Relaxed structures: R-3m Sb(0001) on R-3m SrSn2As2(0001)

1 cell of Sb(0001) on 1 of SrSn2As2(0001), with [2-1-10] along [1-210]; the film is strained by −2.3% and −2.3% in the plane and +3.1% along its normal. The learned potential PET-MAD placed the film on the substrate, for up to three pairs of terminations. DFT then relaxed up to 6 Å on each side of the interface, with the rest of the substrate held and the rest of the film rigid, and the same atoms of each slab alone.

The interface (As4Sb8Sn4Sr2), relaxed in r2SCAN+rVV10:
18
Lattice="4.2298 0 0 -2.1149 3.6631 0 0 0 44.8" pbc="T T F"
Sn -0.001 2.445 6.819
As 0 0.004 8.207
Sr 2.114 1.225 10.136
As 0 2.442 12.109
Sn 0 0 13.465
Sn 2.115 1.221 15.704
As 0 2.442 17.06
Sr -2.108 3.657 19.027
As 2.13 1.209 20.998
Sn -0.001 2.439 22.353
Sb 2.11 3.66 24.64
Sb 2.092 1.228 26.199
Sb 0.005 2.43 28.569
Sb 2.102 3.661 30.128
Sb 2.102 1.219 32.46
Sb -0.014 2.438 34.005
Sb 4.211 0.002 36.405
Sb 2.097 1.22 37.955

The strained slab of R-3m Sb(0001) alone (Sb8), relaxed in r2SCAN+rVV10:
8
Lattice="4.2298 0 0 -2.1149 3.6631 0 0 0 26.88" pbc="T T F"
Sb 2.106 3.658 6.787
Sb 2.107 1.216 8.336
Sb -0.007 2.435 10.725
Sb 2.108 3.653 12.265
Sb 2.108 1.211 14.597
Sb -0.008 2.429 16.143
Sb 2.102 3.656 18.543
Sb 2.103 1.212 20.093
